Relaxed structures from a DFT study of interstitial H in SiGe (F-43m)

They can include metastable forms and reference structures, such as a clean host or a free molecule. Learned potentials proposed many of the starting structures, and made any amorphous part.

A periodic cell (Ge108HSi108, net moment 1 μB), relaxed in HSE06:
217
Lattice="-0.0001 0 -16.6403 16.6402 0 0.0001 0 -16.6402 0" pbc="T T T"
Ge -0.001 -11.091 -16.636
Ge 2.771 -8.319 -16.636
Si 1.388 -15.254 -15.252
Si 6.938 -15.258 -15.259
Si 12.495 -15.259 -15.269
Si 4.16 -12.48 -15.253
Si 9.71 -12.483 -15.256
Si 15.254 -12.48 -15.252
Si 6.934 -9.708 -15.252
Si 12.481 -9.71 -15.254
Si 4.161 -6.933 -15.252
Si 9.71 -6.939 -15.256
Si 15.255 -6.935 -15.254
Si 1.39 -4.161 -15.255
Si 6.939 -4.175 -15.269
Si 12.483 -4.163 -15.256
Si 4.163 -1.39 -15.256
Si 9.713 -1.393 -15.265
Si 15.259 -1.39 -15.256
Si 1.386 -9.706 -15.249
Ge 0.002 -13.866 -13.865
Ge 5.55 -13.87 -13.873
Ge 11.121 -13.87 -13.894
Ge 2.775 -11.094 -13.864
Ge 8.321 -11.097 -13.866
Ge 13.867 -11.093 -13.866
Ge 0 -8.319 -13.864
Ge 5.546 -8.322 -13.865
Ge 11.095 -8.325 -13.868
Ge 8.323 -5.554 -13.872
Ge 2.773 -5.547 -13.867
Ge 13.869 -5.549 -13.868
Ge 0.005 -2.774 -13.868
Ge 5.55 -2.8 -13.894
Ge 11.097 -2.777 -13.871
Ge 2.777 0 -13.866
Ge 8.328 -0.008 -13.881
Ge 13.874 -0.003 -13.872
Si 4.169 -15.254 -12.482
Si 9.75 -15.267 -12.523
Si 15.256 -15.254 -12.481
Si 1.388 -12.48 -12.476
Si 6.934 -12.489 -12.482
Si 12.482 -12.483 -12.483
Si 4.161 -9.708 -12.476
Si 9.706 -9.71 -12.48
Si 15.253 -9.708 -12.481
Si 1.388 -6.933 -12.481
Si 6.934 -6.935 -12.482
Si 12.483 -6.939 -12.483
Si 4.163 -4.162 -12.483
Si 9.713 -4.171 -12.487
Si 15.259 -4.163 -12.483
Si 1.39 -1.386 -12.48
Si 6.947 -1.43 -12.523
Si 12.491 -1.393 -12.487
Ge 8.389 -13.869 -11.162
Ge 5.549 -0.068 -11.162
Ge 2.775 -13.874 -11.09
Ge 13.869 -13.867 -11.095
Ge 5.554 -11.095 -11.09
Ge 11.093 -11.097 -11.094
Ge 16.638 -11.09 -11.092
Ge 2.77 -8.318 -11.092
Ge 8.321 -8.321 -11.094
Ge 13.867 -8.322 -11.093
Ge 11.099 -5.554 -11.096
Ge 0.002 -5.547 -11.093
Ge 5.547 -5.549 -11.095
Ge 2.777 -2.773 -11.094
Ge 8.328 -2.787 -11.102
Ge 13.874 -2.778 -11.096
Ge 0.001 -0.001 -11.094
Ge 11.107 -0.008 -11.102
Si 7.159 -15.479 -9.933
Si 1.382 -15.251 -9.705
Si 12.486 -15.258 -9.711
Si 9.709 -12.489 -9.707
Si 15.253 -12.479 -9.707
Si 4.088 -12.408 -9.713
Si 1.351 -9.671 -9.706
Si 6.931 -9.702 -9.704
Si 12.479 -9.708 -9.707
Si 4.159 -6.932 -9.707
Si 9.708 -6.935 -9.708
Si 15.246 -6.926 -9.708
Si 1.388 -4.159 -9.707
Si 6.938 -4.165 -9.711
Si 12.496 -4.175 -9.712
Si 4.169 -1.389 -9.707
Si 9.75 -1.43 -9.72
Si 15.256 -1.388 -9.708
H 6.26 -14.58 -9.034
Ge 2.775 -16.637 -8.327
Ge 11.1 -13.87 -8.324
Ge 16.637 -13.863 -8.316
Ge 8.317 -11.095 -8.327
Ge 13.866 -11.093 -8.32
Ge 2.725 -11.045 -8.313
Ge 5.543 -8.317 -8.316
Ge 11.092 -8.322 -8.319
Ge 16.619 -8.299 -8.314
Ge 2.773 -5.546 -8.32
Ge 8.322 -5.549 -8.321
Ge 13.87 -5.549 -8.319
Ge 0.002 -2.772 -8.319
Ge 5.55 -2.78 -8.324
Ge 11.121 -2.8 -8.323
Ge 8.389 -0.068 -8.322
Ge 13.869 -0.002 -8.32
Ge 5.229 -13.549 -8.002
Si 4.088 -15.26 -6.861
Si 9.709 -15.254 -6.942
Si 15.253 -15.253 -6.932
Si 1.379 -12.475 -6.928
Si 12.48 -12.48 -6.933
Si 6.94 -12.408 -6.861
Si 4.155 -9.699 -6.928
Si 9.703 -9.708 -6.934
Si 15.247 -9.703 -6.931
Si 1.383 -6.927 -6.931
Si 6.933 -6.932 -6.932
Si 12.479 -6.933 -6.934
Si 4.16 -4.159 -6.933
Si 9.71 -4.162 -6.936
Si 15.254 -4.158 -6.934
Si 1.388 -1.383 -6.934
Si 6.934 -1.389 -6.942
Si 12.482 -1.39 -6.936
Ge 8.321 -2.773 -5.55
Ge 11.093 0 -5.55
Ge 5.554 -16.637 -5.548
Ge 16.638 -16.639 -5.543
Ge 2.725 -13.86 -5.499
Ge 8.317 -13.874 -5.548
Ge 13.866 -13.866 -5.546
Ge 11.091 -11.094 -5.548
Ge 16.633 -11.09 -5.543
Ge 5.54 -11.045 -5.499
Ge 2.77 -8.312 -5.543
Ge 8.319 -8.318 -5.544
Ge 13.862 -8.318 -5.544
Ge -0.001 -5.542 -5.544
Ge 5.547 -5.546 -5.546
Ge 11.093 -5.547 -5.547
Ge 2.775 -2.77 -5.548
Ge 13.867 -2.773 -5.547
Si 6.931 -15.251 -4.155
Si 12.479 -15.254 -4.162
Si 4.155 -12.475 -4.152
Si 9.703 -12.48 -4.162
Si 15.247 -12.478 -4.156
Si 1.385 -9.705 -4.158
Si 12.476 -9.706 -4.159
Si 4.158 -6.927 -4.156
Si 9.707 -6.933 -4.161
Si 15.253 -6.932 -4.16
Si 1.386 -4.155 -4.159
Si 6.934 -4.159 -4.162
Si 12.481 -4.161 -4.163
Si 4.161 -1.383 -4.162
Si 9.707 -1.386 -4.163
Si 15.253 -1.387 -4.161
Si 1.351 -15.253 -4.125
Si 6.933 -9.671 -4.125
Ge 2.77 -16.639 -2.771
Ge 5.543 -13.863 -2.77
Ge 11.092 -13.866 -2.775
Ge 16.619 -13.861 -2.752
Ge 2.77 -11.09 -2.766
Ge 8.319 -11.09 -2.771
Ge 13.862 -11.091 -2.772
Ge -0.001 -8.319 -2.772
Ge 5.541 -8.299 -2.752
Ge 11.091 -8.319 -2.773
Ge 2.771 -5.542 -2.772
Ge 8.32 -5.547 -2.775
Ge 13.867 -5.546 -2.774
Ge 0 -2.771 -2.773
Ge 5.546 -2.772 -2.775
Ge 11.095 -2.774 -2.778
Ge 8.321 -0.001 -2.774
Ge 13.867 0 -2.775
Si 4.159 -15.253 -1.386
Si 9.708 -15.254 -1.389
Si 15.246 -15.255 -1.379
Si 1.383 -12.478 -1.38
Si 6.934 -12.479 -1.386
Si 12.479 -12.48 -1.387
Si 4.158 -9.703 -1.38
Si 9.708 -9.708 -1.386
Si 15.253 -9.706 -1.386
Si 1.386 -6.932 -1.386
Si 6.935 -6.926 -1.379
Si 12.481 -6.935 -1.388
Si 4.161 -4.158 -1.387
Si 9.71 -4.163 -1.392
Si 15.255 -4.16 -1.388
Si 1.388 -1.387 -1.386
Si 6.934 -1.388 -1.389
Si 12.483 -1.39 -1.392
Ge 2.773 -13.866 0.001
Ge 8.322 -13.867 -0.002
Ge 13.87 -13.865 -0.002
Ge 5.547 -11.093 0.001
Ge 11.093 -11.093 0
Ge 8.32 -8.322 0
Ge 13.867 -8.32 0
Ge 0 -5.546 0
Ge 5.546 -5.549 -0.002
Ge 11.095 -5.549 -0.002
Ge 2.773 -2.773 0
Ge 8.323 -2.778 -0.007
Ge 13.869 -2.774 -0.002
Ge 0.002 0 0
Ge 5.547 -0.002 -0.002
Ge 11.099 -0.003 -0.007

A periodic cell (Ge108HSi108, net moment 1 μB), relaxed in HSE06:
217
Lattice="-0.0001 0 -16.6403 16.6402 0 0.0001 0 -16.6402 0" pbc="T T T"
Ge 13.889 -8.335 -16.626
Ge 0.014 -5.569 -16.626
H 0.242 -8.562 -16.398
Si 1.152 -9.473 -15.488
Si 1.384 -15.256 -15.256
Si 12.471 -15.261 -15.255
Si 6.922 -15.242 -15.259
Si 4.135 -12.455 -15.27
Si 9.707 -12.481 -15.255
Si 6.936 -9.705 -15.256
Si 12.479 -9.708 -15.253
Si 9.708 -6.933 -15.253
Si 1.387 -4.16 -15.253
Si 6.94 -4.152 -15.255
Si 12.468 -4.148 -15.252
Si 4.16 -1.387 -15.255
Si 9.698 -1.378 -15.255
Si 15.253 -1.389 -15.253
Si 15.234 -12.515 -15.243
Si 4.195 -6.914 -15.243
Si 15.25 -6.93 -15.22
Ge 8.309 -16.63 -13.869
Ge 11.092 -13.867 -13.867
Ge 16.635 -13.881 -13.861
Ge 5.529 -13.849 -13.873
Ge 8.321 -11.091 -13.869
Ge 13.866 -11.095 -13.866
Ge 2.726 -11.047 -13.914
Ge 5.56 -8.315 -13.861
Ge 11.094 -8.319 -13.866
Ge 2.774 -5.546 -13.866
Ge 8.321 -5.544 -13.869
Ge 13.851 -5.531 -13.869
Ge -0.001 -2.774 -13.866
Ge 5.546 -2.772 -13.867
Ge 11.083 -2.763 -13.867
Ge 2.77 -0.002 -13.869
Ge 13.864 -0.002 -13.869
Ge 16.603 -8.284 -13.769
Si 15.249 -15.262 -12.474
Si 4.152 -15.246 -12.488
Si 9.701 -15.25 -12.482
Si 1.37 -12.455 -12.505
Si 6.925 -12.473 -12.488
Si 12.48 -12.481 -12.479
Si 4.135 -9.691 -12.505
Si 9.707 -9.706 -12.48
Si 6.941 -6.929 -12.474
Si 12.476 -6.926 -12.48
Si 4.161 -4.16 -12.479
Si 9.704 -4.156 -12.48
Si 15.246 -4.156 -12.48
Si 1.385 -1.387 -12.48
Si 6.929 -1.381 -12.482
Si 12.476 -1.384 -12.48
Si 15.234 -9.718 -12.445
Si 1.397 -6.914 -12.445
Ge 5.542 -16.633 -11.098
Ge 11.088 -16.637 -11.095
Ge 8.313 -13.862 -11.098
Ge 13.865 -13.869 -11.092
Ge 2.767 -13.849 -11.111
Ge 5.529 -11.088 -11.111
Ge 11.092 -11.093 -11.094
Ge 16.635 -11.1 -11.08
Ge 2.779 -8.315 -11.08
Ge 8.324 -8.318 -11.09
Ge 13.851 -8.313 -11.081
Ge 5.548 -5.545 -11.092
Ge 11.089 -5.544 -11.092
Ge 16.633 -5.531 -11.081
Ge 2.773 -2.772 -11.094
Ge 8.317 -2.769 -11.095
Ge 13.863 -2.769 -11.092
Ge 16.638 -0.005 -11.09
Si 12.475 -15.254 -9.707
Si 1.381 -15.242 -9.718
Si 6.929 -15.25 -9.711
Si 4.152 -12.473 -9.715
Si 9.701 -12.478 -9.711
Si 15.249 -12.486 -9.699
Si 1.384 -9.705 -9.704
Si 6.922 -9.702 -9.718
Si 12.471 -9.705 -9.7
Si 4.166 -6.929 -9.699
Si 9.708 -6.931 -9.703
Si 15.251 -6.931 -9.703
Si 1.385 -4.152 -9.7
Si 6.933 -4.156 -9.707
Si 12.478 -4.158 -9.707
Si 4.158 -1.381 -9.711
Si 9.704 -1.385 -9.708
Si 15.25 -1.388 -9.703
Ge 2.771 -16.63 -8.331
Ge 8.317 -16.637 -8.323
Ge 5.542 -13.862 -8.327
Ge 11.088 -13.866 -8.323
Ge 16.638 -13.87 -8.316
Ge 2.771 -11.091 -8.319
Ge 8.309 -11.091 -8.331
Ge 13.864 -11.092 -8.319
Ge 5.55 -8.318 -8.316
Ge 11.091 -8.317 -8.314
Ge 16.638 -8.318 -8.317
Ge 2.771 -5.544 -8.319
Ge 8.32 -5.543 -8.32
Ge 13.864 -5.544 -8.318
Ge 5.545 -2.769 -8.323
Ge 11.092 -2.772 -8.32
Ge 16.637 -2.772 -8.314
Ge 13.863 0 -8.32
Si 9.704 -15.253 -6.936
Si 15.25 -15.258 -6.932
Si 4.158 -15.25 -6.939
Si 1.385 -12.481 -6.933
Si 6.929 -12.478 -6.939
Si 12.476 -12.48 -6.936
Si 4.16 -9.706 -6.933
Si 9.698 -9.706 -6.942
Si 15.253 -9.707 -6.932
Si 1.387 -6.933 -6.932
Si 6.937 -6.931 -6.932
Si 12.483 -6.933 -6.928
Si 4.16 -4.156 -6.936
Si 9.708 -4.159 -6.932
Si 15.253 -4.164 -6.928
Si 1.385 -1.378 -6.942
Si 6.932 -1.385 -6.936
Si 12.479 -1.388 -6.932
Ge 5.545 -16.637 -5.552
Ge 8.317 -13.866 -5.551
Ge 13.863 -13.868 -5.551
Ge 11.083 -11.093 -5.557
Ge 5.548 -5.544 -5.551
Ge 2.773 -2.763 -5.557
Ge 2.773 -13.867 -5.548
Ge -0.001 -11.095 -5.546
Ge 5.546 -11.093 -5.548
Ge 2.774 -8.319 -5.546
Ge 8.326 -8.317 -5.548
Ge 13.871 -8.32 -5.541
Ge 0 -5.551 -5.541
Ge 11.096 -5.546 -5.544
Ge 8.32 -2.772 -5.548
Ge 13.866 -2.776 -5.544
Ge 11.092 0 -5.548
Ge 16.637 -0.006 -5.548
Si 1.385 -15.261 -4.169
Si 6.933 -15.254 -4.165
Si 12.478 -15.254 -4.162
Si 4.161 -12.481 -4.16
Si 9.704 -12.48 -4.164
Si 15.246 -12.48 -4.164
Si 1.387 -9.708 -4.161
Si 6.94 -9.705 -4.169
Si 12.468 -9.708 -4.172
Si 4.16 -6.926 -4.164
Si 9.712 -6.933 -4.157
Si 6.933 -4.158 -4.162
Si 12.485 -4.165 -4.155
Si 1.388 -4.148 -4.172
Si 4.16 -1.384 -4.164
Si 9.708 -1.388 -4.161
Si 15.253 -1.392 -4.157
Si 15.264 -6.944 -4.145
Ge 5.548 -13.869 -2.775
Ge 11.089 -13.868 -2.777
Ge 16.633 -13.879 -2.789
Ge 2.774 -11.095 -2.774
Ge 8.321 -11.092 -2.776
Ge 13.851 -11.091 -2.789
Ge 0.014 -8.335 -2.751
Ge 5.559 -8.313 -2.789
Ge 11.099 -8.32 -2.769
Ge 13.873 -5.554 -2.766
Ge 2.771 -5.531 -2.789
Ge 8.322 -5.544 -2.776
Ge 0 -2.78 -2.769
Ge 5.548 -2.769 -2.777
Ge 11.096 -2.776 -2.774
Ge 2.771 -0.002 -2.776
Ge 8.32 0 -2.777
Ge 13.864 -0.002 -2.776
Si 4.166 -15.262 -1.391
Si 9.708 -15.258 -1.39
Si 15.251 -15.258 -1.389
Si 1.397 -12.515 -1.406
Si 6.941 -12.486 -1.391
Si 12.476 -12.48 -1.394
Si 4.195 -9.718 -1.406
Si 9.708 -9.707 -1.387
Si 15.25 -9.74 -1.39
Si 1.42 -6.93 -1.39
Si 6.937 -6.931 -1.389
Si 12.495 -6.944 -1.376
Si 4.16 -4.156 -1.394
Si 9.712 -4.164 -1.387
Si 15.264 -4.175 -1.376
Si 1.387 -1.389 -1.387
Si 6.937 -1.388 -1.39
Si 12.483 -1.392 -1.387
Ge 2.779 -13.881 -0.005
Ge 8.324 -13.87 -0.002
Ge 13.851 -13.879 -0.007
Ge 16.603 -11.192 -0.037
Ge 5.56 -11.1 -0.005
Ge 11.094 -11.095 -0.001
Ge 2.871 -8.284 -0.037
Ge 8.323 -8.318 -0.002
Ge 11.099 -5.551 0
Ge 5.559 -5.531 -0.007
Ge 2.775 -2.774 -0.001
Ge 8.326 -2.772 -0.003
Ge 13.871 -2.78 0
Ge 5.55 -0.005 -0.002
Ge 11.092 -0.006 -0.003
Ge 16.638 -0.003 -0.002
